Relaxed crystal structures

BaRu4Sb12 (Im-3), relaxed in r2SCAN:
{"group": "Im-3", "cell": {"a": 9.378}, "sites": [["Ba", "2a", 0, 0, 0], ["Ru", "8c", 0.25, 0.25, 0.25], ["Sb", "24g", 0, 0.1597, 0.3444]]}

BaPt4Ge12 (Im-3), relaxed in r2SCAN:
{"group": "Im-3", "cell": {"a": 8.717}, "sites": [["Ba", "2a", 0, 0, 0], ["Pt", "8c", 0.25, 0.25, 0.25], ["Ge", "24g", 0, 0.1518, 0.3566]]}

BaRh4Sn12 (Im-3), relaxed in r2SCAN:
{"group": "Im-3", "cell": {"a": 9.456}, "sites": [["Ba", "2a", 0, 0, 0], ["Rh", "8c", 0.25, 0.25, 0.25], ["Sn", "24g", 0, 0.1666, 0.3421]]}

BaFe4Sb12 (Im-3), relaxed in r2SCAN:
{"group": "Im-3", "cell": {"a": 9.253}, "sites": [["Ba", "2a", 0, 0, 0], ["Fe", "8c", 0.25, 0.25, 0.25], ["Sb", "24g", 0, 0.1615, 0.3399]]}

Li12BaGe4 (Im-3), relaxed in r2SCAN:
{"group": "Im-3", "cell": {"a": 9.599}, "sites": [["Ba", "2a", 0, 0, 0], ["Ge", "8c", 0.25, 0.25, 0.25], ["Li", "24g", 0, 0.2292, 0.3196]]}

Li12CaGe4 (Im-3), no spin, relaxed in r2SCAN:
{"group": "Im-3", "cell": {"a": 9.381}, "sites": [["Ca", "2a", 0, 0, 0], ["Ge", "8c", 0.25, 0.25, 0.25], ["Li", "24g", 0, 0.2051, 0.323]]}

BaPt4Sb12 (Im-3), relaxed in r2SCAN:
{"group": "Im-3", "cell": {"a": 9.621}, "sites": [["Ba", "2a", 0, 0, 0], ["Pt", "8c", 0.25, 0.25, 0.25], ["Sb", "24g", 0, 0.1565, 0.3452]]}

BaOs4As12 (Im-3), relaxed in r2SCAN:
{"group": "Im-3", "cell": {"a": 8.611}, "sites": [["Ba", "2a", 0, 0, 0], ["Os", "8c", 0.25, 0.25, 0.25], ["As", "24g", 0, 0.1509, 0.352]]}

BaRh4Sb12 (Im-3), relaxed in r2SCAN:
{"group": "Im-3", "cell": {"a": 9.417}, "sites": [["Ba", "2a", 0, 0, 0], ["Rh", "8c", 0.25, 0.25, 0.25], ["Sb", "24g", 0, 0.1577, 0.3441]]}
